Relaxed surfaces of Mn2IrAl (P4/mmm)

Miller indices refer to the conventional cell with roughly a = 3.9 Å, c = 7.1 Å. A slab's termination, or an adsorbate's site, needn't be the most stable one. Unless it was free, the lattice is the bulk crystal's, which may come from another functional.

A (112) slab (10 Al, 10 Ir and 20 Mn atoms, net moment 0.1 μB), relaxed in r2SCAN:
40
Lattice="5.4689 0 0 0 9.1891 0 0 0 23.1394" pbc="T T F"
Al 1.375 2.206 7.065
Al 4.094 2.206 7.065
Mn 2.734 4.494 7.131
Mn 1.367 6.791 7.11
Mn 4.102 6.791 7.11
Mn 0 9.068 7.119
Ir 0 4.41 7.265
Ir 2.734 9.164 7.36
Al 1.362 0.539 9.386
Al 4.106 0.539 9.386
Mn 0 2.834 9.371
Ir 2.734 2.777 9.368
Mn 1.372 5.127 9.366
Mn 4.097 5.127 9.366
Mn 2.734 7.385 9.351
Ir 0 7.452 9.361
Ir 0 1.173 11.548
Mn 0 5.783 11.541
Mn 2.734 1.204 11.599
Mn 1.367 3.493 11.57
Mn 4.102 3.493 11.57
Ir 2.734 5.814 11.591
Al 1.367 8.088 11.57
Al 4.102 8.088 11.57
Mn 1.362 1.86 13.774
Mn 4.107 1.86 13.774
Ir 0 4.21 13.771
Mn 2.734 4.152 13.768
Al 1.372 6.448 13.753
Al 4.097 6.448 13.753
Ir 2.734 8.723 13.778
Mn 0 8.791 13.788
Ir 0 7.012 15.78
Ir 2.734 2.576 15.875
Mn 1.368 0.196 16.029
Mn 4.101 0.196 16.029
Mn 0 2.492 16.009
Mn 2.734 7.107 16.02
Al 1.359 4.781 16.074
Al 4.11 4.781 16.074

A (113) slab (24 Al, 24 Ir and 48 Mn atoms, net moment 0.6 μB), relaxed in r2SCAN:
96
Lattice="5.4689 0 0 0 22.0749 0 0 0 25.2967" pbc="T T F"
Al 1.351 1.819 7.192
Al 4.118 1.819 7.192
Mn 2.734 3.957 7.58
Mn 0 14.477 7.613
Ir 0 3.859 7.742
Ir 2.734 14.907 7.771
Mn 1.371 6.134 8.024
Mn 4.098 6.134 8.024
Mn 1.36 17.046 8.055
Mn 4.109 17.046 8.055
Mn 0 8.276 8.53
Mn 2.734 19.249 8.507
Ir 0 19.287 8.712
Ir 2.734 8.354 8.778
Al 1.363 10.543 8.879
Al 4.106 10.543 8.879
Al 1.341 21.5 8.895
Al 4.128 21.5 8.895
Mn 2.734 12.781 9.233
Ir 2.734 1.573 9.39
Mn 0 1.683 9.481
Ir 0 12.649 9.497
Mn 1.377 3.933 9.908
Mn 4.092 3.933 9.908
Mn 1.364 14.973 9.911
Mn 4.105 14.973 9.911
Mn 2.734 6.154 10.329
Mn 0 17.174 10.349
Ir 0 6.195 10.37
Ir 2.734 17.251 10.415
Al 1.37 19.466 10.841
Al 4.099 19.466 10.841
Al 1.352 8.433 10.855
Al 4.117 8.433 10.855
Ir 2.734 10.632 11.214
Ir 0 21.682 11.241
Mn 0 10.674 11.286
Mn 2.734 21.723 11.272
Mn 1.365 1.886 11.729
Mn 4.104 1.886 11.729
Mn 1.382 12.912 11.73
Mn 4.087 12.912 11.73
Mn 0 4.136 12.165
Ir 2.734 4.142 12.203
Ir 0 15.181 12.195
Mn 2.734 15.158 12.172
Al 1.367 6.396 12.639
Al 4.102 6.396 12.639
Al 1.367 17.431 12.658
Al 4.102 17.431 12.658
Ir 0 8.646 13.102
Mn 2.734 8.669 13.125
Mn 0 19.691 13.131
Ir 2.734 19.685 13.094
Mn 1.382 10.915 13.567
Mn 4.087 10.915 13.567
Mn 1.365 21.941 13.567
Mn 4.104 21.941 13.567
Mn 2.734 2.104 14.025
Mn 0 13.153 14.011
Ir 0 2.144 14.056
Ir 2.734 13.195 14.082
Al 1.352 15.394 14.442
Al 4.117 15.394 14.442
Al 1.37 4.36 14.456
Al 4.099 4.36 14.456
Ir 2.734 6.575 14.882
Mn 0 6.653 14.948
Ir 0 17.632 14.927
Mn 2.734 17.673 14.968
Mn 1.364 8.853 15.385
Mn 4.105 8.853 15.385
Mn 1.377 19.894 15.388
Mn 4.092 19.894 15.388
Mn 0 0.069 15.816
Ir 0 11.177 15.8
Ir 2.734 0.179 15.907
Mn 2.734 11.045 16.064
Al 1.341 2.327 16.402
Al 4.128 2.327 16.402
Al 1.363 13.284 16.418
Al 4.106 13.284 16.418
Ir 2.734 15.473 16.519
Ir 0 4.54 16.584
Mn 2.734 4.578 16.79
Mn 0 15.55 16.767
Mn 1.36 6.781 17.241
Mn 4.109 6.781 17.241
Mn 1.371 17.692 17.273
Mn 4.098 17.692 17.273
Ir 2.734 8.92 17.526
Ir 0 19.968 17.554
Mn 0 9.35 17.684
Mn 2.734 19.87 17.717
Al 1.351 22.007 18.105
Al 4.118 22.007 18.105
